Relaxed structures from a DFT study of Ag on Au's site at the coherent twin boundary on (111) in Au (Fm-3m)

They can include metastable forms, forms that only their symmetry keeps from distorting, and reference structures, such as a clean host or a free molecule. Many lattices were held, and may come from another functional. Learned potentials proposed many of the starting structures, and made any amorphous part.

A periodic cell with the fault and no guest (Au), relaxed in r2SCAN:
{"group": "P6_3/mmc", "cell": {"a": 2.918, "c": 33.417}, "sites": [["Au", "2c", "1/3", "2/3", 0.25], ["Au", "4e", 0, 0, 0.107], ["Au", "4f", "1/3", "2/3", 0.0357], ["Au", "4f", "1/3", "2/3", 0.6783]]}

A periodic cell with the fault and a point defect at one site (1 Ag and 167 Au atoms), relaxed in r2SCAN:
168
Lattice="8.7537 -5.054 0 0 10.108 0 0 0 33.4169" pbc="T T T"
Au 5.835 -3.369 2.353
Au 1.459 -0.842 2.355
Au 4.376 -0.842 2.355
Au 7.295 -0.843 2.355
Au 0 1.684 2.355
Au 2.919 1.685 2.353
Au 5.836 1.685 2.355
Au 1.459 4.211 2.355
Au 4.378 4.212 2.355
Au 7.295 4.212 2.355
Au 0 6.737 2.353
Au 2.917 6.739 2.355
Au 7.297 -4.213 4.741
Au 2.915 -1.683 4.74
Au 5.835 -1.685 4.738
Au 1.457 0.841 4.741
Au 4.377 0.843 4.738
Au 7.295 0.841 4.738
Au 0 3.366 4.74
Au 2.919 3.369 4.738
Au 5.839 3.371 4.74
Au 1.458 5.895 4.738
Au 4.376 5.897 4.738
Au 0 8.425 4.741
Au 4.376 -2.527 7.132
Au 7.296 -2.531 7.132
Ag 0 0 7.132
Au 2.914 0.001 7.132
Au 5.836 0 7.132
Au 1.458 2.523 7.132
Au 4.377 2.527 7.132
Au 7.297 2.53 7.132
Au 0 5.053 7.132
Au 2.918 5.054 7.132
Au 5.839 5.055 7.132
Au 1.456 7.584 7.132
Au 7.297 -4.213 9.522
Au 2.915 -1.683 9.524
Au 5.835 -1.685 9.526
Au 1.457 0.841 9.522
Au 4.377 0.843 9.526
Au 7.295 0.841 9.526
Au 0 3.366 9.524
Au 2.919 3.369 9.526
Au 5.839 3.371 9.524
Au 1.458 5.895 9.526
Au 4.376 5.897 9.526
Au 0 8.425 9.522
Au 5.835 -3.369 11.911
Au 1.459 -0.842 11.909
Au 4.376 -0.842 11.909
Au 7.295 -0.843 11.909
Au 0 1.684 11.909
Au 2.919 1.685 11.911
Au 5.836 1.685 11.909
Au 1.459 4.211 11.909
Au 4.378 4.212 11.909
Au 7.295 4.212 11.909
Au 0 6.737 11.911
Au 2.917 6.739 11.909
Au 4.376 -2.527 14.294
Au 7.295 -2.527 14.293
Au 0 0 14.293
Au 2.918 0 14.293
Au 5.836 0 14.293
Au 1.459 2.527 14.293
Au 4.377 2.527 14.294
Au 7.295 2.527 14.293
Au 0 5.053 14.294
Au 2.918 5.054 14.293
Au 5.836 5.054 14.293
Au 1.459 7.581 14.293
Au 7.295 -4.212 16.677
Au 2.918 -1.685 16.677
Au 5.836 -1.685 16.677
Au 1.459 0.842 16.677
Au 4.377 0.842 16.677
Au 7.295 0.842 16.677
Au 0 3.369 16.677
Au 2.918 3.369 16.677
Au 5.836 3.369 16.677
Au 1.459 5.896 16.677
Au 4.377 5.896 16.677
Au 0 8.423 16.677
Au 5.836 -3.369 19.062
Au 1.459 -0.842 19.062
Au 4.377 -0.842 19.061
Au 7.295 -0.842 19.061
Au 0 1.685 19.062
Au 2.918 1.685 19.062
Au 5.836 1.685 19.061
Au 1.459 4.212 19.061
Au 4.377 4.212 19.061
Au 7.295 4.212 19.062
Au 0 6.739 19.062
Au 2.918 6.739 19.061
Au 4.377 -2.527 21.445
Au 7.295 -2.527 21.445
Au 0 0 21.445
Au 2.918 0 21.445
Au 5.836 0 21.445
Au 1.459 2.527 21.445
Au 4.377 2.527 21.445
Au 7.295 2.527 21.445
Au 0 5.054 21.445
Au 2.918 5.054 21.445
Au 5.836 5.054 21.445
Au 1.459 7.581 21.445
Au 7.295 -4.212 23.84
Au 2.918 -1.685 23.84
Au 5.836 -1.685 23.84
Au 1.459 0.842 23.84
Au 4.377 0.842 23.84
Au 7.295 0.842 23.84
Au 0 3.369 23.84
Au 2.918 3.369 23.84
Au 5.836 3.369 23.84
Au 1.459 5.896 23.84
Au 4.377 5.896 23.84
Au 0 8.423 23.84
Au 4.377 -2.527 26.235
Au 7.295 -2.527 26.235
Au 0 0 26.235
Au 2.918 0 26.235
Au 5.836 0 26.235
Au 1.459 2.527 26.235
Au 4.377 2.527 26.235
Au 7.295 2.527 26.235
Au 0 5.054 26.235
Au 2.918 5.054 26.235
Au 5.836 5.054 26.235
Au 1.459 7.581 26.235
Au 5.836 -3.369 28.619
Au 1.459 -0.842 28.619
Au 4.377 -0.842 28.619
Au 7.295 -0.842 28.619
Au 0 1.685 28.619
Au 2.918 1.685 28.619
Au 5.836 1.685 28.619
Au 1.459 4.212 28.619
Au 4.377 4.212 28.619
Au 7.295 4.212 28.619
Au 0 6.739 28.619
Au 2.918 6.739 28.619
Au 7.295 -4.212 31.003
Au 2.918 -1.685 31.003
Au 5.836 -1.685 31.003
Au 1.459 0.842 31.003
Au 4.377 0.842 31.003
Au 7.295 0.842 31.003
Au 0 3.369 31.003
Au 2.918 3.369 31.003
Au 5.836 3.369 31.003
Au 1.459 5.896 31.003
Au 4.377 5.896 31.003
Au 0 8.423 31.003
Au 4.376 -2.527 33.386
Au 7.295 -2.527 33.387
Au 0 0 33.388
Au 2.918 0 33.387
Au 5.836 0 33.387
Au 1.459 2.527 33.387
Au 4.377 2.527 33.386
Au 7.295 2.527 33.387
Au 0 5.053 33.386
Au 2.918 5.054 33.387
Au 5.836 5.054 33.387
Au 1.459 7.581 33.387

A periodic cell with the fault and a point defect at one site (1 Ag and 167 Au atoms), relaxed in r2SCAN:
168
Lattice="8.7537 -5.054 0 0 10.108 0 0 0 33.4169" pbc="T T T"
Au 5.836 -3.368 2.354
Au 1.459 -0.84 2.357
Au 4.374 -0.841 2.356
Au 7.294 -0.843 2.354
Au 0.002 1.684 2.357
Au 2.916 1.684 2.357
Au 5.836 1.686 2.354
Au 1.459 4.209 2.356
Au 4.378 4.211 2.354
Au 7.297 4.213 2.356
Au 0.001 6.738 2.354
Au 2.917 6.738 2.354
Au 7.299 -4.212 4.737
Au 2.916 -1.681 4.737
Au 5.836 -1.685 4.737
Ag 1.459 0.842 4.739
Au 4.373 0.842 4.737
Au 7.295 0.842 4.737
Au 0.002 3.366 4.737
Au 2.916 3.366 4.737
Au 5.836 3.369 4.737
Au 1.459 5.896 4.737
Au 4.377 5.896 4.737
Au 0.002 8.427 4.737
Au 4.377 -2.527 7.131
Au 7.297 -2.528 7.13
Au 0.001 0 7.128
Au 2.917 0 7.128
Au 5.836 -0.001 7.131
Au 1.459 2.526 7.128
Au 4.374 2.526 7.13
Au 7.294 2.527 7.131
Au 0 5.054 7.131
Au 2.918 5.054 7.131
Au 5.836 5.053 7.131
Au 1.459 7.584 7.13
Au 7.294 -4.211 9.527
Au 2.918 -1.685 9.527
Au 5.836 -1.685 9.525
Au 1.459 0.842 9.525
Au 4.377 0.843 9.527
Au 7.295 0.842 9.526
Au 0 3.37 9.527
Au 2.918 3.37 9.527
Au 5.836 3.369 9.525
Au 1.459 5.896 9.525
Au 4.377 5.896 9.526
Au 0 8.423 9.527
Au 5.836 -3.369 11.91
Au 1.459 -0.842 11.909
Au 4.377 -0.842 11.91
Au 7.294 -0.842 11.91
Au 0 1.685 11.909
Au 2.918 1.685 11.909
Au 5.836 1.685 11.91
Au 1.459 4.212 11.91
Au 4.377 4.212 11.91
Au 7.295 4.212 11.91
Au 0 6.738 11.91
Au 2.918 6.738 11.91
Au 4.377 -2.527 14.294
Au 7.295 -2.527 14.294
Au 0 0 14.294
Au 2.918 0 14.294
Au 5.836 0 14.294
Au 1.459 2.527 14.294
Au 4.377 2.527 14.294
Au 7.295 2.527 14.294
Au 0 5.054 14.294
Au 2.918 5.054 14.294
Au 5.836 5.054 14.294
Au 1.459 7.581 14.294
Au 7.295 -4.212 16.678
Au 2.918 -1.685 16.678
Au 5.836 -1.685 16.678
Au 1.459 0.842 16.677
Au 4.377 0.842 16.678
Au 7.295 0.842 16.678
Au 0 3.369 16.678
Au 2.918 3.369 16.678
Au 5.836 3.369 16.678
Au 1.459 5.896 16.678
Au 4.377 5.896 16.678
Au 0 8.423 16.678
Au 5.836 -3.369 19.062
Au 1.459 -0.842 19.062
Au 4.377 -0.842 19.062
Au 7.295 -0.842 19.062
Au 0 1.685 19.062
Au 2.918 1.685 19.062
Au 5.836 1.685 19.062
Au 1.459 4.212 19.062
Au 4.377 4.212 19.062
Au 7.295 4.212 19.062
Au 0 6.739 19.062
Au 2.918 6.739 19.062
Au 4.377 -2.527 21.445
Au 7.295 -2.527 21.445
Au 0 0 21.445
Au 2.918 0 21.445
Au 5.836 0 21.445
Au 1.459 2.527 21.445
Au 4.377 2.527 21.445
Au 7.295 2.527 21.445
Au 0 5.054 21.445
Au 2.918 5.054 21.445
Au 5.836 5.054 21.445
Au 1.459 7.581 21.445
Au 7.295 -4.212 23.84
Au 2.918 -1.685 23.84
Au 5.836 -1.685 23.84
Au 1.459 0.842 23.84
Au 4.377 0.842 23.84
Au 7.295 0.842 23.84
Au 0 3.369 23.84
Au 2.918 3.369 23.84
Au 5.836 3.369 23.84
Au 1.459 5.896 23.84
Au 4.377 5.896 23.84
Au 0 8.423 23.84
Au 4.377 -2.527 26.235
Au 7.295 -2.527 26.235
Au 0 0 26.235
Au 2.918 0 26.235
Au 5.836 0 26.235
Au 1.459 2.527 26.235
Au 4.377 2.527 26.235
Au 7.295 2.527 26.235
Au 0 5.054 26.235
Au 2.918 5.054 26.235
Au 5.836 5.054 26.235
Au 1.459 7.581 26.235
Au 5.836 -3.369 28.619
Au 1.459 -0.842 28.619
Au 4.377 -0.842 28.619
Au 7.295 -0.842 28.619
Au 0 1.685 28.619
Au 2.918 1.685 28.619
Au 5.836 1.685 28.619
Au 1.459 4.211 28.619
Au 4.377 4.212 28.619
Au 7.295 4.212 28.619
Au 0 6.739 28.619
Au 2.918 6.739 28.619
Au 7.295 -4.212 31.003
Au 2.918 -1.685 31.003
Au 5.835 -1.684 31.003
Au 1.459 0.842 31.004
Au 4.377 0.842 31.003
Au 7.295 0.842 31.003
Au 0 3.369 31.003
Au 2.918 3.369 31.003
Au 5.836 3.37 31.003
Au 1.459 5.896 31.003
Au 4.377 5.896 31.003
Au 0 8.423 31.003
Au 4.376 -2.527 33.388
Au 7.293 -2.526 33.385
Au 0 0 33.387
Au 2.918 0 33.387
Au 5.835 0 33.388
Au 1.459 2.527 33.387
Au 4.378 2.528 33.385
Au 7.295 2.527 33.388
Au 0 5.053 33.388
Au 2.918 5.053 33.388
Au 5.836 5.054 33.388
Au 1.459 7.579 33.385

A periodic cell with the fault and a point defect at one site (1 Ag and 167 Au atoms), relaxed in r2SCAN:
168
Lattice="8.7537 -5.054 0 0 10.108 0 0 0 33.4169" pbc="T T T"
Au 5.836 -3.369 2.353
Au 1.461 -0.839 2.353
Au 4.375 -0.839 2.353
Au 7.295 -0.842 2.353
Au 0.004 1.685 2.353
Ag 2.918 1.685 2.354
Au 5.832 1.685 2.353
Au 1.461 4.208 2.353
Au 4.375 4.208 2.353
Au 7.295 4.212 2.353
Au 0 6.739 2.353
Au 2.918 6.739 2.353
Au 2.918 -1.682 4.734
Au 5.837 -1.684 4.736
Au 1.461 0.843 4.733
Au 4.375 0.843 4.733
Au 7.295 0.841 4.736
Au 0.003 3.368 4.734
Au 2.918 3.367 4.733
Au 5.833 3.368 4.734
Au 8.753 3.37 4.736
Au 1.46 5.897 4.736
Au 4.376 5.897 4.736
Au 7.295 5.895 4.736
Au 4.377 -2.526 7.13
Au 7.295 -2.527 7.13
Au 2.918 0 7.131
Au 5.837 -0.001 7.133
Au 1.459 2.527 7.131
Au 4.376 2.527 7.131
Au 7.294 2.527 7.13
Au 0.001 5.054 7.13
Au 2.918 5.056 7.133
Au 5.835 5.054 7.13
Au 8.752 5.053 7.133
Au 1.459 7.582 7.13
Au 7.294 -4.212 9.526
Au 2.918 -1.685 9.526
Au 5.836 -1.685 9.526
Au 1.459 0.842 9.526
Au 4.377 0.842 9.526
Au 7.295 0.842 9.526
Au 0 3.369 9.526
Au 2.918 3.369 9.526
Au 5.836 3.369 9.526
Au 1.459 5.897 9.526
Au 4.377 5.897 9.526
Au 0 8.423 9.526
Au 5.836 -3.369 11.91
Au 1.459 -0.842 11.91
Au 4.377 -0.842 11.91
Au 7.295 -0.842 11.91
Au 0 1.685 11.91
Au 2.918 1.685 11.91
Au 5.836 1.685 11.91
Au 1.459 4.212 11.91
Au 4.377 4.212 11.91
Au 7.295 4.212 11.91
Au 0 6.739 11.91
Au 2.918 6.739 11.91
Au 4.377 -2.527 14.294
Au 7.295 -2.527 14.294
Au 0 0 14.294
Au 2.918 0 14.294
Au 5.836 0 14.294
Au 1.459 2.527 14.294
Au 4.377 2.527 14.294
Au 7.295 2.527 14.294
Au 0 5.054 14.294
Au 2.918 5.054 14.294
Au 5.836 5.054 14.294
Au 1.459 7.581 14.294
Au 7.295 -4.212 16.678
Au 2.918 -1.685 16.678
Au 5.836 -1.685 16.678
Au 1.459 0.842 16.678
Au 4.377 0.842 16.678
Au 7.295 0.842 16.678
Au 0 3.369 16.678
Au 2.918 3.369 16.678
Au 5.836 3.369 16.678
Au 1.459 5.896 16.678
Au 4.377 5.896 16.678
Au 0 8.423 16.678
Au 5.836 -3.369 19.062
Au 1.459 -0.842 19.062
Au 4.377 -0.842 19.062
Au 7.295 -0.842 19.062
Au 0 1.685 19.062
Au 2.918 1.685 19.062
Au 5.836 1.685 19.062
Au 1.459 4.212 19.062
Au 4.377 4.212 19.062
Au 7.295 4.212 19.062
Au 0 6.739 19.062
Au 2.918 6.739 19.062
Au 4.377 -2.527 21.446
Au 7.295 -2.527 21.446
Au 0 0 21.446
Au 2.918 0 21.446
Au 5.836 0 21.446
Au 1.459 2.527 21.446
Au 4.377 2.527 21.446
Au 7.295 2.527 21.446
Au 0 5.054 21.446
Au 2.918 5.054 21.446
Au 5.836 5.054 21.446
Au 1.459 7.581 21.446
Au 7.295 -4.212 23.841
Au 2.918 -1.685 23.841
Au 5.836 -1.685 23.841
Au 1.459 0.842 23.841
Au 4.377 0.842 23.841
Au 7.295 0.842 23.841
Au 0 3.369 23.841
Au 2.918 3.369 23.841
Au 5.836 3.369 23.841
Au 1.459 5.896 23.841
Au 4.377 5.896 23.841
Au 0 8.423 23.841
Au 4.377 -2.527 26.236
Au 7.295 -2.527 26.236
Au 0 0 26.235
Au 2.918 0 26.236
Au 5.836 0 26.235
Au 1.459 2.527 26.236
Au 4.377 2.527 26.236
Au 7.295 2.527 26.236
Au 0 5.054 26.236
Au 2.918 5.054 26.235
Au 5.836 5.054 26.236
Au 1.459 7.581 26.236
Au 5.836 -3.369 28.619
Au 1.459 -0.842 28.619
Au 4.377 -0.842 28.619
Au 7.294 -0.842 28.619
Au 0 1.685 28.619
Au 2.918 1.685 28.62
Au 5.836 1.685 28.619
Au 1.459 4.212 28.619
Au 4.377 4.212 28.619
Au 7.295 4.212 28.619
Au 0 6.739 28.619
Au 2.918 6.738 28.619
Au 7.295 -4.211 31.004
Au 5.835 -1.684 31.004
Au 8.752 -1.684 31.002
Au 1.459 0.843 31.004
Au 4.377 0.843 31.004
Au 7.294 0.843 31.004
Au 2.918 3.369 31.004
Au 5.837 3.37 31.002
Au 1.459 5.896 31.004
Au 4.377 5.896 31.004
Au 0 8.424 31.004
Au 2.918 8.422 31.002
Au 4.376 -2.528 33.387
Au 7.295 -2.526 33.387
Au 0.003 0.002 33.389
Au 2.918 0.002 33.39
Au 5.833 0.002 33.389
Au 1.461 2.526 33.39
Au 4.375 2.526 33.39
Au 7.295 2.528 33.387
Au -0.001 5.054 33.387
Au 2.918 5.051 33.389
Au 5.837 5.054 33.387
Au 1.46 7.58 33.387

A periodic cell with the fault and a point defect at one site (1 Ag and 167 Au atoms), relaxed in r2SCAN:
168
Lattice="8.7537 -5.054 0 0 10.108 0 0 0 33.4169" pbc="T T T"
Au 5.844 -3.374 2.347
Au 1.456 -0.841 2.348
Au 0 1.682 2.348
Au 2.91 1.68 2.347
Au 7.297 4.213 2.348
Au 0 6.748 2.347
Au 4.378 -0.846 2.351
Au 7.298 -0.839 2.351
Au 5.832 1.685 2.351
Au 1.456 4.215 2.351
Au 4.375 4.208 2.351
Au 2.922 6.739 2.351
Au 7.296 -4.212 4.735
Au 2.923 -1.688 4.74
Au 5.838 -1.686 4.732
Au 1.458 0.842 4.735
Au 4.375 0.841 4.732
Au 7.295 0.845 4.732
Au 0 3.375 4.74
Au 2.915 3.368 4.732
Au 5.831 3.366 4.74
Au 1.459 5.899 4.732
Au 4.379 5.895 4.732
Au 0 8.425 4.735
Au 4.38 -2.529 7.132
Au 7.295 -2.526 7.13
Au 0 0 7.128
Au 2.918 -0.001 7.13
Au 5.836 0 7.129
Au 1.459 2.528 7.13
Au 4.374 2.525 7.132
Au 7.294 2.527 7.13
Au 0 5.058 7.132
Au 2.918 5.054 7.129
Au 5.835 5.053 7.13
Au 1.46 7.581 7.13
Au 7.295 -4.212 9.524
Au 2.918 -1.685 9.524
Au 5.837 -1.685 9.525
Au 1.458 0.842 9.524
Au 4.376 0.842 9.525
Au 7.294 0.843 9.525
Au 0 3.37 9.524
Au 2.917 3.369 9.525
Au 5.835 3.369 9.524
Au 1.459 5.897 9.525
Au 4.377 5.896 9.525
Au 0 8.424 9.524
Au 5.836 -3.37 11.909
Au 1.459 -0.842 11.908
Au 4.377 -0.842 11.909
Au 7.295 -0.842 11.909
Au 0 1.685 11.908
Au 2.918 1.684 11.909
Au 5.836 1.685 11.909
Au 1.459 4.212 11.909
Au 4.377 4.212 11.909
Au 7.295 4.212 11.908
Au 0 6.739 11.909
Au 2.918 6.739 11.909
Au 4.377 -2.527 14.294
Au 7.295 -2.527 14.293
Au 0 0 14.293
Au 2.918 0 14.293
Au 5.836 0 14.293
Au 1.459 2.527 14.293
Au 4.377 2.527 14.294
Au 7.295 2.527 14.293
Au 0 5.054 14.294
Au 2.918 5.054 14.293
Au 5.836 5.054 14.293
Au 1.459 7.581 14.293
Au 7.295 -4.212 16.677
Au 2.918 -1.685 16.677
Au 5.836 -1.684 16.677
Au 1.459 0.842 16.677
Au 4.377 0.842 16.677
Au 7.294 0.842 16.677
Au 0 3.369 16.677
Au 2.918 3.37 16.677
Au 5.836 3.369 16.677
Au 1.459 5.896 16.677
Au 4.377 5.896 16.677
Au 0 8.423 16.677
Au 5.836 -3.369 19.062
Au 1.459 -0.842 19.062
Au 4.377 -0.842 19.063
Au 7.295 -0.843 19.063
Au 0 1.684 19.062
Au 2.918 1.685 19.062
Au 5.836 1.685 19.063
Au 1.459 4.211 19.063
Au 4.377 4.212 19.063
Au 7.295 4.212 19.062
Au 0 6.738 19.062
Au 2.918 6.739 19.063
Au 4.377 -2.527 21.447
Au 7.295 -2.527 21.447
Au 0 0 21.448
Au 2.918 0 21.447
Au 5.836 0 21.447
Au 1.459 2.527 21.447
Au 4.377 2.527 21.447
Au 7.295 2.527 21.447
Au 0 5.054 21.447
Au 2.918 5.054 21.447
Au 5.836 5.054 21.447
Au 1.459 7.581 21.447
Au 7.295 -4.212 23.843
Au 2.917 -1.684 23.841
Au 5.836 -1.685 23.843
Au 1.459 0.842 23.843
Au 4.377 0.843 23.843
Au 7.295 0.842 23.843
Au 0 3.368 23.841
Au 2.918 3.369 23.843
Au 5.837 3.37 23.841
Au 1.459 5.896 23.843
Au 4.377 5.897 23.843
Au 0 8.424 23.843
Au 4.374 -2.525 26.235
Au 7.294 -2.527 26.238
Au 0 0 26.239
Au 2.918 0.001 26.238
Au 5.836 0 26.239
Au 1.46 2.527 26.238
Au 4.38 2.529 26.235
Au 7.295 2.526 26.238
Au 0 5.05 26.235
Au 2.918 5.054 26.239
Au 5.835 5.054 26.238
Au 1.459 7.58 26.238
Au 5.831 -3.366 28.616
Au 1.458 -0.842 28.621
Au 4.375 -0.841 28.624
Au 7.295 -0.845 28.624
Au 0 1.683 28.621
Au 2.923 1.688 28.616
Au 5.838 1.686 28.624
Au 1.459 4.209 28.624
Au 4.379 4.213 28.624
Au 7.296 4.212 28.621
Au 0 6.733 28.616
Au 2.915 6.74 28.624
Au 7.297 -4.213 31.008
Au 2.91 -1.68 31.009
Au 5.832 -1.685 31.005
Au 1.456 0.841 31.008
Au 4.378 0.846 31.005
Au 7.297 0.839 31.005
Au 0 3.36 31.009
Au 2.922 3.369 31.005
Au 5.844 3.374 31.009
Au 1.456 5.893 31.005
Au 4.375 5.9 31.005
Au 0 8.426 31.008
Au 4.377 -2.527 33.386
Au 7.299 -2.534 33.386
Ag 0 0 33.386
Au 2.91 0 33.386
Au 5.836 0 33.386
Au 1.455 2.52 33.386
Au 4.377 2.527 33.386
Au 7.299 2.534 33.386
Au 0 5.054 33.386
Au 2.918 5.054 33.386
Au 5.844 5.054 33.386
Au 1.455 7.588 33.386
